Relaxed crystal structures

TaRh3Si (P63/mmc), relaxed in r2SCAN:
{"group": "P6_3/mmc", "cell": {"a": 4.09, "c": 10.494}, "sites": [["Ta", "2a", 0, 0, 0], ["Rh", "2b", 0, 0, 0.25], ["Rh", "4f", "1/3", "2/3", 0.5901], ["Si", "2c", "1/3", "2/3", 0.25]]}

TaRh3Si (Pnma), relaxed in r2SCAN:
{"group": "Pnma", "cell": {"a": 5.447, "b": 3.957, "c": 13.012}, "sites": [["Rh", "4c", 0.7858, 0.25, 0.2469], ["Ta", "4c", -0.0216, 0.25, 0.6615], ["Rh", "4c", 0.4701, 0.25, 0.6294], ["Si", "4c", 0.3208, 0.25, 0.4418], ["Rh", "4c", 0.8337, 0.25, 0.4626]]}

TaRh3Si (C2/m), relaxed in r2SCAN:
{"group": "C2/m", "cell": {"a": 13.922, "b": 3.925, "c": 5.455, "beta": 109.74}, "sites": [["Rh", "2a", 0, 0, 0], ["Rh", "2c", 0, 0, 0.5], ["Ta", "4i", 0.4106, 0, 0.1609], ["Rh", "4i", 0.3796, 0, 0.6419], ["Si", "4i", 0.1921, 0, 0.6252], ["Rh", "4i", 0.2131, 0, 0.1338]]}

TaRh3Si (P2/m), relaxed in r2SCAN:
{"group": "P2/m", "cell": {"a": 5.432, "b": 3.994, "c": 13.165, "beta": 99.46}, "sites": [["Si", "1a", 0, 0, 0], ["Rh", "1d", 0.5, 0, 0], ["Ta", "2n", 0.7172, 0.5, 0.1195], ["Rh", "2n", 0.2137, 0.5, 0.0845], ["Rh", "2m", 0.0031, 0, 0.1924], ["Rh", "2m", 0.5014, 0, 0.2071], ["Ta", "2n", 0.266, 0.5, 0.2928], ["Rh", "2n", 0.7799, 0.5, 0.3293], ["Si", "2m", 0.6025, 0, 0.3977], ["Rh", "2m", 0.1542, 0, 0.421], ["Si", "1f", 0, 0.5, 0.5], ["Rh", "1h", 0.5, 0.5, 0.5]]}

TaRh3Si (P2/m), relaxed in r2SCAN:
{"group": "P2/m", "cell": {"a": 5.444, "b": 3.884, "c": 13.4, "beta": 95.03}, "sites": [["Ta", "1a", 0, 0, 0], ["Rh", "1d", 0.5, 0, 0], ["Si", "2n", 0.3115, 0.5, 0.0909], ["Rh", "2n", 0.774, 0.5, 0.11], ["Si", "2m", 0.6515, 0, 0.2076], ["Rh", "2m", 0.1307, 0, 0.1882], ["Ta", "2n", 0.9716, 0.5, 0.3071], ["Rh", "2n", 0.456, 0.5, 0.2725], ["Rh", "2m", 0.2341, 0, 0.3973], ["Rh", "2m", 0.7285, 0, 0.3928], ["Ta", "1h", 0.5, 0.5, 0.5], ["Rh", "1f", 0, 0.5, 0.5]]}

TaRh3Si (Pnma), relaxed in r2SCAN:
{"group": "Pnma", "cell": {"a": 5.557, "b": 3.78, "c": 13.898}, "sites": [["Rh", "4c", 0.7325, 0.25, 0.2266], ["Si", "4c", 0.0173, 0.25, 0.6765], ["Rh", "4c", 0.4511, 0.25, 0.6412], ["Ta", "4c", 0.3261, 0.25, 0.4536], ["Rh", "4c", 0.8743, 0.25, 0.4307]]}

TaRh3Si (Cmmm), relaxed in r2SCAN:
{"group": "Cmmm", "cell": {"a": 19.234, "b": 4.052, "c": 3.617}, "sites": [["Rh", "2b", 0.5, 0, 0], ["Rh", "2d", 0, 0, 0.5], ["Ta", "4g", 0.0962, 0, 0], ["Rh", "4h", 0.3931, 0, 0.5], ["Rh", "4h", 0.2051, 0, 0.5], ["Si", "4g", 0.2998, 0, 0]]}

TaRh3Ge (Pnma), relaxed in r2SCAN:
{"group": "Pnma", "cell": {"a": 5.494, "b": 3.984, "c": 13.23}, "sites": [["Rh", "4c", 0.7881, 0.25, 0.2505], ["Ta", "4c", -0.022, 0.25, 0.6619], ["Rh", "4c", 0.4641, 0.25, 0.6353], ["Ge", "4c", 0.3211, 0.25, 0.44], ["Rh", "4c", 0.8397, 0.25, 0.4595]]}

TaRh3Ge (Cmmm), relaxed in r2SCAN:
{"group": "Cmmm", "cell": {"a": 19.966, "b": 3.98, "c": 3.683}, "sites": [["Rh", "2b", 0.5, 0, 0], ["Rh", "2d", 0, 0, 0.5], ["Ta", "4g", 0.0935, 0, 0], ["Rh", "4h", 0.3996, 0, 0.5], ["Rh", "4h", 0.1996, 0, 0.5], ["Ge", "4g", 0.3049, 0, 0]]}
